Relaxed structures from a DFT study of these cases:
- trimethylaluminium adsorbed on a full inhibitor layer of butanethiol (bound by BuSH → C4H9S* + ½ H2; 5.7 per nm²) on bare Ru(0001)
- the reaction AlMe3 → AlMe2* + Me* (AlMe3 = trimethylaluminium) at a full inhibitor layer of butanethiol (bound by BuSH → C4H9S* + ½ H2; 5.7 per nm²) on bare Ru(0001)
- the reaction [C4H9S]* + AlMe3 → Me* + [C4H9S]AlMe2 (AlMe3 = trimethylaluminium) at a full inhibitor layer of butanethiol (bound by BuSH → C4H9S* + ½ H2; 5.7 per nm²) on bare Ru(0001)
- the reaction AlMe3 → C3H8Al* + H* (by C-H scission; AlMe3 = trimethylaluminium) at a full inhibitor layer of butanethiol (bound by BuSH → C4H9S* + ½ H2; 5.7 per nm²) on bare Ru(0001)
- trimethylaluminium adsorbed on a full inhibitor layer of butanethiol (bound by BuSH → C4H9S* + ½ H2; 5.7 per nm²), less one molecule per cell, on bare Ru(0001)
- the reaction AlMe3 → AlMe2* + Me* (AlMe3 = trimethylaluminium) at a full inhibitor layer of butanethiol (bound by BuSH → C4H9S* + ½ H2; 5.7 per nm²), less one molecule per cell, on bare Ru(0001)
- the reaction AlMe3 → C3H8Al* + H* (by C-H scission; AlMe3 = trimethylaluminium) at a full inhibitor layer of butanethiol (bound by BuSH → C4H9S* + ½ H2; 5.7 per nm²), less one molecule per cell, on bare Ru(0001)
- the reaction [C4H9S]* + AlMe3 → Me* + [C4H9S]AlMe2* (AlMe3 = trimethylaluminium) at a full inhibitor layer of butanethiol (bound by BuSH → C4H9S* + ½ H2; 5.7 per nm²), less one molecule per cell, on bare Ru(0001)

They can include metastable forms and reference structures, such as a clean host or a free molecule. Learned potentials proposed many of the starting structures, and made any amorphous part.

A slab (AlC39H90Ru100S9), relaxed in r2SCAN+rVV10 with the first 50 atoms held:
239
Lattice="13.485 0 0 -6.7425 11.6784 0 0 0 32.5" pbc="T T F"
Ru 0 1.557 6
Ru 2.697 1.557 6
Ru 5.394 1.557 6
Ru 8.091 1.557 6
Ru 10.788 1.557 6
Ru -1.349 3.893 6
Ru 1.348 3.893 6
Ru 4.045 3.893 6
Ru 6.742 3.893 6
Ru 9.439 3.893 6
Ru -2.697 6.229 6
Ru 0 6.229 6
Ru 2.697 6.229 6
Ru 5.394 6.229 6
Ru 8.091 6.229 6
Ru -4.046 8.564 6
Ru -1.349 8.564 6
Ru 1.348 8.564 6
Ru 4.045 8.564 6
Ru 6.742 8.564 6
Ru -5.394 10.9 6
Ru -2.697 10.9 6
Ru 0 10.9 6
Ru 2.697 10.9 6
Ru 5.394 10.9 6
Ru 1.348 0.779 8.126
Ru 4.045 0.779 8.126
Ru 6.742 0.779 8.126
Ru 9.439 0.779 8.126
Ru 12.136 0.779 8.126
Ru 0 3.114 8.126
Ru 2.697 3.114 8.126
Ru 5.394 3.114 8.126
Ru 8.091 3.114 8.126
Ru 10.788 3.114 8.126
Ru -1.349 5.45 8.126
Ru 1.348 5.45 8.126
Ru 4.045 5.45 8.126
Ru 6.742 5.45 8.126
Ru 9.439 5.45 8.126
Ru -2.697 7.786 8.126
Ru 0 7.786 8.126
Ru 2.697 7.786 8.126
Ru 5.394 7.786 8.126
Ru 8.091 7.786 8.126
Ru -4.046 10.121 8.126
Ru -1.349 10.121 8.126
Ru 1.348 10.121 8.126
Ru 4.045 10.121 8.126
Ru 6.742 10.121 8.126
Ru 5.387 1.556 10.237
Ru 8.088 1.551 10.241
Ru 10.783 1.559 10.239
Ru -1.358 3.895 10.247
Ru 6.734 3.901 10.245
Ru -2.701 6.235 10.232
Ru -0.008 6.224 10.233
Ru 8.09 6.229 10.243
Ru -4.05 8.57 10.239
Ru -1.347 8.557 10.244
Ru 1.354 8.556 10.247
Ru 4.053 8.565 10.235
Ru -2.707 10.902 10.239
Ru 0.004 10.906 10.246
Ru 2.702 10.901 10.232
Ru 0.01 1.555 10.258
Ru 2.69 1.568 10.252
Ru 1.357 3.883 10.251
Ru 4.041 3.893 10.255
Ru 9.445 3.896 10.25
Ru 2.698 6.23 10.257
Ru 5.4 6.241 10.253
Ru 6.736 8.571 10.269
Ru -5.391 10.904 10.265
Ru 5.398 10.9 10.257
Ru 1.353 0.785 12.345
Ru 4.056 0.774 12.293
Ru 6.77 0.776 12.315
Ru 9.435 0.77 12.294
Ru 12.126 0.782 12.314
Ru -0.007 3.137 12.317
Ru 5.397 3.096 12.312
Ru 10.776 3.116 12.317
Ru 8.071 3.151 12.295
Ru -1.336 5.438 12.302
Ru 4.048 5.423 12.315
Ru 9.413 5.436 12.322
Ru 1.333 5.479 12.295
Ru 6.756 5.464 12.285
Ru -2.681 7.747 12.308
Ru 0.008 7.795 12.319
Ru 2.701 7.771 12.321
Ru 8.087 7.776 12.318
Ru -4.019 10.12 12.327
Ru -1.337 10.117 12.301
Ru 1.344 10.132 12.311
Ru 4.044 10.116 12.313
Ru 6.748 10.176 12.35
Ru 2.686 3.147 12.354
Ru 5.427 7.77 12.351
S -4.029 8.49 14.021
S 4.017 8.57 14.019
S 0.018 9.324 14.043
S 5.361 1.504 14.052
S 10.66 1.574 14.067
S -0.162 4.612 14.122
S 3.592 4.298 14.295
S 8.482 4.414 14.254
S -5.87 11.316 14.319
H 6.214 4.667 15.13
H 7.078 6.216 15.126
H 2.069 6.003 15.207
H -0.081 1.632 15.31
H -2.222 4.287 15.292
H 8.668 1.394 15.374
C 7.168 5.15 15.358
H 3.501 1.717 15.496
C -0.05 0.587 15.623
C 9.719 1.26 15.642
C -1.212 4.516 15.636
C 2.84 5.346 15.618
H 12.41 0.21 15.661
C 4.495 1.295 15.67
H 4.39 0.214 15.799
H 9.899 0.199 15.837
H -1.591 6.608 15.846
C -4.516 8.238 15.778
H 7.897 8.45 15.792
C 3.814 8.846 15.831
H 3.692 5.957 15.936
C 0.163 9.151 15.867
H 3.189 9.739 15.91
H 5.742 9.754 15.946
H 9.127 7.171 15.961
H 1.003 8.474 16.034
H -0.395 11.192 16.082
H -0.83 3.67 16.215
H 3.257 7.991 16.219
H -0.753 8.649 16.184
H 1.311 10.911 16.294
C -1.148 5.798 16.438
H 1.368 4.064 16.517
H 5.704 8.079 16.456
C 5.155 9.025 16.513
H -3.903 10.158 16.496
C 0.324 10.505 16.532
H 9.88 3.166 16.594
H -0.1 6.07 16.604
H 5.204 3.047 16.669
H -2.703 8.896 16.734
C 5.205 1.963 16.827
C 10.131 2.124 16.811
C 2.338 4.503 16.776
C 7.598 4.913 16.798
C -3.777 9.106 16.773
H 1.687 0.783 16.876
H 6.258 1.655 16.856
H 11.214 2.081 16.944
H 3.019 3.66 16.935
H 8.647 5.212 16.913
C 0.663 0.397 16.952
H 7.566 3.84 17.017
H -5.985 11.003 17.159
H -2.94 5.652 17.628
H 6.804 6.744 17.573
H 5.706 5.385 17.718
C -1.856 5.658 17.786
C 6.76 5.677 17.815
H -0.101 2.152 17.945
H 1.667 6.222 17.895
H 8.353 1.735 17.959
C 5.006 9.468 17.968
H 4.377 10.367 17.996
C 0.119 10.462 18.044
H 12.39 0.721 18.149
C -0.058 1.07 18.116
C 9.44 1.691 18.1
H 3.459 1.836 18.074
C 2.239 5.303 18.072
C 4.53 1.617 18.151
H -1.617 4.681 18.222
C -4.311 8.864 18.184
H 8.089 9.027 18.178
H 4.606 0.537 18.313
H 9.673 0.638 18.307
H -1.641 7.744 18.341
H -0.887 10.084 18.252
H 3.246 5.63 18.358
H 1.144 8.587 18.44
H 5.984 9.778 18.352
H 0.145 11.486 18.43
H -4.172 7.81 18.451
H 3.462 8.039 18.517
H 2.155 10.02 18.62
C -1.476 6.754 18.771
C 1.15 9.624 18.782
H 5.095 7.54 18.948
C 4.424 8.398 18.882
H 0.588 4.219 18.966
H -0.419 6.685 19.037
H -3.768 10.808 18.961
H 9.613 3.604 19.1
H 5 3.445 19.213
C 1.61 4.519 19.214
C 7.243 5.466 19.243
C -3.667 9.755 19.235
C 5.121 2.366 19.335
C 9.841 2.553 19.289
H -2.602 9.541 19.339
H 6.192 2.164 19.432
H 2.178 3.609 19.425
H 8.273 5.816 19.357
C 0.599 0.802 19.462
H 1.639 1.135 19.491
H 10.916 2.475 19.481
H 7.224 4.409 19.515
H -2.058 6.692 19.693
H -6.12 11.395 19.654
H 4.272 8.781 19.893
H 0.967 9.616 19.859
H 6.632 6.011 19.966
H 1.571 5.107 20.133
H 9.321 2.25 20.2
H -4.127 9.615 20.214
H 4.388 11.395 20.188
H 0.07 1.311 20.27
H 4.643 2.079 20.274
H 6.97 8.744 20.319
C 4.531 11.393 21.275
C 6.874 8.966 21.386
H 11.038 0.721 21.629
H 3.768 10.718 21.678
H 6.11 8.277 21.763
Al 6.342 10.82 21.753
H 7.82 8.693 21.86
H 1.816 0.203 22.495
C 0.777 0.266 22.835
H 0.493 1.322 22.831
H -5.962 11.618 23.881

A slab (AlC39H90Ru100S9), relaxed in r2SCAN+rVV10 with the first 50 atoms held:
239
Lattice="13.485 0 0 -6.7425 11.6784 0 0 0 32.5" pbc="T T F"
Ru 0 1.557 6
Ru 2.697 1.557 6
Ru 5.394 1.557 6
Ru 8.091 1.557 6
Ru 10.788 1.557 6
Ru -1.349 3.893 6
Ru 1.348 3.893 6
Ru 4.045 3.893 6
Ru 6.742 3.893 6
Ru 9.439 3.893 6
Ru -2.697 6.229 6
Ru 0 6.229 6
Ru 2.697 6.229 6
Ru 5.394 6.229 6
Ru 8.091 6.229 6
Ru -4.046 8.564 6
Ru -1.349 8.564 6
Ru 1.348 8.564 6
Ru 4.045 8.564 6
Ru 6.742 8.564 6
Ru -5.394 10.9 6
Ru -2.697 10.9 6
Ru 0 10.9 6
Ru 2.697 10.9 6
Ru 5.394 10.9 6
Ru 1.348 0.779 8.126
Ru 4.045 0.779 8.126
Ru 6.742 0.779 8.126
Ru 9.439 0.779 8.126
Ru 12.136 0.779 8.126
Ru 0 3.114 8.126
Ru 2.697 3.114 8.126
Ru 5.394 3.114 8.126
Ru 8.091 3.114 8.126
Ru 10.788 3.114 8.126
Ru -1.349 5.45 8.126
Ru 1.348 5.45 8.126
Ru 4.045 5.45 8.126
Ru 6.742 5.45 8.126
Ru 9.439 5.45 8.126
Ru -2.697 7.786 8.126
Ru 0 7.786 8.126
Ru 2.697 7.786 8.126
Ru 5.394 7.786 8.126
Ru 8.091 7.786 8.126
Ru -4.046 10.121 8.126
Ru -1.349 10.121 8.126
Ru 1.348 10.121 8.126
Ru 4.045 10.121 8.126
Ru 6.742 10.121 8.126
Ru 5.388 1.556 10.237
Ru 8.087 1.551 10.24
Ru 10.783 1.559 10.239
Ru -1.358 3.894 10.247
Ru 6.734 3.9 10.244
Ru -2.701 6.234 10.231
Ru -0.009 6.223 10.232
Ru 8.089 6.23 10.243
Ru -4.051 8.57 10.239
Ru -1.348 8.558 10.243
Ru 1.353 8.555 10.247
Ru 4.051 8.564 10.235
Ru -2.708 10.902 10.239
Ru 0.003 10.905 10.245
Ru 2.701 10.901 10.232
Ru 0.01 1.554 10.258
Ru 2.69 1.568 10.251
Ru 1.356 3.884 10.25
Ru 4.04 3.893 10.255
Ru 9.444 3.895 10.252
Ru 2.698 6.23 10.257
Ru 5.4 6.24 10.253
Ru 6.736 8.571 10.268
Ru -5.392 10.903 10.265
Ru 5.397 10.9 10.257
Ru 1.353 0.784 12.343
Ru 4.053 0.774 12.293
Ru 6.77 0.773 12.315
Ru 9.433 0.769 12.294
Ru 12.127 0.78 12.315
Ru -0.007 3.135 12.317
Ru 5.397 3.096 12.312
Ru 10.775 3.115 12.318
Ru 8.07 3.151 12.296
Ru -1.337 5.438 12.302
Ru 4.047 5.423 12.314
Ru 9.412 5.435 12.322
Ru 1.333 5.478 12.295
Ru 6.754 5.464 12.283
Ru -2.68 7.746 12.308
Ru 0.006 7.794 12.317
Ru 2.7 7.771 12.321
Ru 8.085 7.775 12.318
Ru -4.019 10.12 12.327
Ru -1.34 10.117 12.3
Ru 1.341 10.131 12.311
Ru 4.042 10.116 12.313
Ru 6.747 10.174 12.349
Ru 2.685 3.147 12.353
Ru 5.427 7.771 12.35
S 5.362 1.5 14.049
S -4.029 8.488 14.019
S 4.019 8.569 14.019
S 0.016 9.32 14.041
S 10.661 1.568 14.064
S -0.158 4.612 14.117
S 3.596 4.295 14.293
S 8.503 4.404 14.258
S -5.872 11.318 14.318
H 6.234 4.66 15.129
H 7.097 6.209 15.116
H 2.071 5.997 15.206
H -0.095 1.63 15.306
H -2.201 4.265 15.306
H 8.675 1.384 15.378
C 7.189 5.145 15.354
H 3.515 1.719 15.506
C -0.053 0.586 15.623
C 9.727 1.254 15.643
C -1.192 4.505 15.642
C 2.848 5.346 15.615
H 12.412 0.199 15.668
C 4.509 1.295 15.673
H 4.402 0.214 15.804
H 9.91 0.194 15.84
C -4.51 8.242 15.778
H 7.903 8.454 15.795
C 3.826 8.848 15.832
H 3.699 5.964 15.922
H -1.6 6.591 15.863
C 0.175 9.143 15.862
H 3.206 9.744 15.911
H 5.758 9.749 15.94
H 9.133 7.176 15.964
H 1.016 8.466 16.023
H -0.381 11.185 16.08
H -0.794 3.663 16.216
H 3.266 7.996 16.223
H -0.738 8.639 16.185
H 1.325 10.9 16.289
C -1.136 5.786 16.446
H 1.393 4.056 16.531
H 5.714 8.075 16.452
C 5.169 9.023 16.509
H -3.894 10.163 16.489
C 0.338 10.496 16.528
H 9.888 3.162 16.589
H -0.089 6.075 16.597
H 5.233 3.046 16.662
H -2.695 8.9 16.729
H 6.28 1.649 16.847
C 5.23 1.962 16.824
C 10.138 2.121 16.81
C 2.36 4.506 16.781
C 7.618 4.917 16.796
C -3.768 9.112 16.77
C 0.668 0.41 16.949
H 1.687 0.807 16.866
H 11.221 2.078 16.946
H 3.052 3.672 16.941
H 8.668 5.214 16.908
H 7.585 3.844 17.021
H -5.966 11.018 17.161
H 6.83 6.753 17.563
H 5.728 5.398 17.715
H -2.907 5.59 17.659
C -1.822 5.631 17.803
C 6.783 5.687 17.81
H -0.113 2.16 17.938
H 1.669 6.218 17.899
H 8.358 1.737 17.955
C 5.026 9.469 17.964
H 4.396 10.368 17.991
C 0.138 10.45 18.041
C -0.052 1.08 18.115
C 9.444 1.693 18.1
H 3.491 1.849 18.084
C 2.263 5.312 18.074
H 12.4 0.718 18.161
C 4.563 1.626 18.154
H -1.546 4.664 18.24
C -4.301 8.876 18.182
H 8.099 9.036 18.176
H 4.635 0.547 18.323
H 9.676 0.642 18.314
H 3.266 5.662 18.344
H -1.66 7.726 18.341
H 6.004 9.781 18.345
H -0.869 10.074 18.252
H 1.154 8.568 18.427
H 0.169 11.473 18.43
H -4.159 7.824 18.454
H 3.489 8.035 18.521
H 2.176 9.995 18.598
C -1.463 6.744 18.777
C 1.17 9.606 18.77
C 4.449 8.401 18.884
H -3.76 10.826 18.945
H 0.652 4.19 18.996
H -0.402 6.707 19.033
H 5.125 7.547 18.954
H 9.612 3.611 19.089
H 5.045 3.459 19.201
C 1.67 4.518 19.228
C 7.267 5.482 19.239
C -3.66 9.776 19.228
C 5.165 2.38 19.329
C 9.843 2.562 19.285
H -2.595 9.563 19.337
H 6.236 2.176 19.418
H 2.267 3.624 19.43
H 8.297 5.831 19.351
C 0.622 0.828 19.456
H 1.659 1.17 19.468
H 10.917 2.488 19.477
H 7.247 4.426 19.516
H -2.034 6.672 19.705
H -6.085 11.424 19.657
H 0.998 9.599 19.848
H 4.295 8.788 19.892
H 6.657 6.031 19.959
H 1.63 5.105 20.147
H 9.323 2.264 20.197
H -4.123 9.644 20.207
H 4.396 11.389 20.161
H 0.099 1.34 20.267
H 4.694 2.101 20.275
H 6.998 8.767 20.338
C 4.531 11.402 21.247
C 6.906 9.006 21.402
H 11.021 0.729 21.59
H 3.775 10.72 21.653
H 6.155 8.312 21.797
Al 6.34 10.851 21.764
H 7.858 8.754 21.876
H 1.756 0.309 22.559
C 0.719 0.293 22.908
H 0.379 1.329 22.979
H -5.991 11.576 23.929

A slab (C36H81Ru100S9), relaxed in r2SCAN+rVV10 with the first 50 atoms held:
226
Lattice="13.485 0 0 -6.7425 11.6784 0 0 0 27.5" pbc="T T F"
Ru 0 1.557 6
Ru 2.697 1.557 6
Ru 5.394 1.557 6
Ru 8.091 1.557 6
Ru 10.788 1.557 6
Ru -1.349 3.893 6
Ru 1.348 3.893 6
Ru 4.045 3.893 6
Ru 6.742 3.893 6
Ru 9.439 3.893 6
Ru -2.697 6.229 6
Ru 0 6.229 6
Ru 2.697 6.229 6
Ru 5.394 6.229 6
Ru 8.091 6.229 6
Ru -4.046 8.564 6
Ru -1.349 8.564 6
Ru 1.348 8.564 6
Ru 4.045 8.564 6
Ru 6.742 8.564 6
Ru -5.394 10.9 6
Ru -2.697 10.9 6
Ru 0 10.9 6
Ru 2.697 10.9 6
Ru 5.394 10.9 6
Ru 1.348 0.779 8.126
Ru 4.045 0.779 8.126
Ru 6.742 0.779 8.126
Ru 9.439 0.779 8.126
Ru 12.136 0.779 8.126
Ru 0 3.114 8.126
Ru 2.697 3.114 8.126
Ru 5.394 3.114 8.126
Ru 8.091 3.114 8.126
Ru 10.788 3.114 8.126
Ru -1.349 5.45 8.126
Ru 1.348 5.45 8.126
Ru 4.045 5.45 8.126
Ru 6.742 5.45 8.126
Ru 9.439 5.45 8.126
Ru -2.697 7.786 8.126
Ru 0 7.786 8.126
Ru 2.697 7.786 8.126
Ru 5.394 7.786 8.126
Ru 8.091 7.786 8.126
Ru -4.046 10.121 8.126
Ru -1.349 10.121 8.126
Ru 1.348 10.121 8.126
Ru 4.045 10.121 8.126
Ru 6.742 10.121 8.126
Ru 5.404 1.55 10.24
Ru 2.697 1.55 10.243
Ru 8.081 1.552 10.235
Ru 10.791 1.553 10.231
Ru 6.739 3.896 10.245
Ru -2.707 6.234 10.236
Ru 0.004 6.229 10.228
Ru 5.402 6.219 10.232
Ru 8.09 6.216 10.23
Ru -4.038 8.556 10.243
Ru -1.341 8.567 10.227
Ru 1.36 8.563 10.249
Ru 4.058 8.569 10.239
Ru 6.743 8.55 10.242
Ru -5.384 10.91 10.247
Ru -2.686 10.884 10.233
Ru 0.001 10.899 10.245
Ru 2.705 10.909 10.242
Ru -0.006 1.552 10.289
Ru -1.353 3.877 10.263
Ru 1.34 3.884 10.251
Ru 4.046 3.9 10.252
Ru 9.451 3.881 10.261
Ru 2.705 6.229 10.257
Ru 5.396 10.928 10.285
Ru 4.061 0.748 12.298
Ru 6.776 0.746 12.291
Ru 1.327 0.799 12.346
Ru 9.384 0.754 12.302
Ru 2.717 3.059 12.322
Ru 5.401 3.099 12.315
Ru 8.033 3.118 12.317
Ru 10.792 3.13 12.331
Ru -1.326 5.437 12.28
Ru 6.775 5.439 12.297
Ru 1.411 5.451 12.317
Ru 4.029 5.479 12.337
Ru 9.425 5.47 12.314
Ru -2.685 7.76 12.319
Ru 0.054 7.775 12.305
Ru 2.691 7.805 12.303
Ru 5.389 7.776 12.306
Ru 8.106 7.797 12.303
Ru -4.037 10.097 12.309
Ru 1.356 10.148 12.278
Ru 4.045 10.101 12.322
Ru 6.758 10.093 12.29
Ru -1.324 10.151 12.336
Ru -0.041 3.171 12.361
Ru 12.19 0.767 12.607
S 4.109 2.216 14.035
S -1.284 8.564 13.983
S 10.535 1.461 14.097
S 8.06 4.614 14.142
S -5.207 9.189 14.116
S 4.302 8.698 14.156
S -0.586 4.649 14.31
S 2.691 5.197 14.298
S 0.248 0.508 14.388
H -2.662 5.494 15.156
H 5.966 4.404 15.304
H 6.507 6.081 15.285
H 1.09 6.601 15.371
H 0.942 2.575 15.477
H 10.92 3.768 15.469
C -2 4.7 15.508
C 6.826 5.054 15.48
H 2.706 7.327 15.496
H -3.706 7.903 15.469
H 3.162 11.34 15.539
C 2.142 6.399 15.59
H 6.167 8.345 15.593
H 5.702 10.047 15.585
C 10.489 0.564 15.733
C 0.217 1.797 15.722
H -0.773 2.257 15.718
C -4.659 8.388 15.688
C 5.322 9.027 15.678
C 3.7 2.098 15.808
C -1.282 8.781 15.801
H 0.076 10.44 15.835
H 11.523 0.275 15.924
H 2.951 1.306 15.855
H 8.097 7.6 15.896
H -2.18 9.364 16.005
H 3.232 3.057 16.053
H -1.402 7.78 16.227
H 0.837 8.891 16.176
C -0.066 9.485 16.357
H 5.31 0.829 16.471
H 5.673 2.546 16.539
H -3.921 10.215 16.558
C 4.88 1.809 16.712
H 8.836 1.461 16.785
H 10.29 2.435 16.784
H -0.795 5.889 16.817
C -4.595 9.389 16.825
C 9.929 1.405 16.866
H 1.766 4.784 16.941
C 7.434 4.894 16.857
C -1.446 5.009 16.886
H 8.334 5.512 16.927
C 2.308 5.738 16.947
H 1.487 0.633 17.025
H 7.767 3.857 17
H 4.257 7.734 17.009
C 4.566 8.783 16.966
H 3.646 9.38 16.987
H -5.58 9.846 16.955
C 0.505 1.116 17.054
H 3.366 5.489 17.11
H 13.275 0.298 17.206
H -0.795 4.196 17.219
H -3.155 6.103 17.572
H 6.062 6.287 17.754
C -2.534 5.27 17.919
H 0.751 6.846 17.928
C -0.265 9.72 17.853
H 10.281 4.406 17.976
H 5.601 4.611 17.957
C 6.463 5.288 17.967
H -3.135 8.342 18.014
H -1.156 10.344 18
H 1.154 11.333 18.02
H 1.158 2.883 18.094
C 1.799 6.588 18.106
H 2.343 7.536 18.136
H 6.369 8.556 18.117
C -4.147 8.744 18.132
C 10.347 0.852 18.229
C 4.436 1.86 18.173
C 0.444 2.065 18.245
C 5.42 9.099 18.193
H 5.68 10.164 18.19
H 11.439 0.896 18.3
H 3.683 1.081 18.343
H -0.547 2.53 18.285
H 8.694 7.881 18.34
H -0.481 8.766 18.347
H 3.344 11.471 18.296
H 3.925 2.814 18.355
H 1.825 9.742 18.377
C 0.942 10.373 18.497
H 6.07 0.727 19.032
H 6.344 2.466 18.984
H -3.531 10.566 19.128
C 5.586 1.697 19.152
C 7.122 5.282 19.341
C -1.975 5.587 19.298
H -1.339 6.476 19.269
C -4.186 9.708 19.307
H 8.641 1.583 19.351
C 9.732 1.614 19.394
H 10.034 2.665 19.378
C 1.931 5.874 19.444
H 7.934 6.014 19.385
H 1.347 4.949 19.45
H 4.499 7.669 19.535
C 4.735 8.736 19.503
H -5.196 10.092 19.463
H 1.724 0.94 19.59
C 0.722 1.373 19.572
H 7.557 4.305 19.566
H 2.973 5.605 19.643
H 3.797 9.284 19.626
H 0.799 10.551 19.565
H 0.01 0.561 19.746
H -1.363 4.762 19.674
H -2.771 5.769 20.024
H 6.411 5.523 20.133
H 5.251 1.778 20.189
H -3.859 9.229 20.233
H 1.582 6.494 20.273
H 10.041 1.195 20.354
H 0.644 2.069 20.41
H 5.369 8.964 20.362
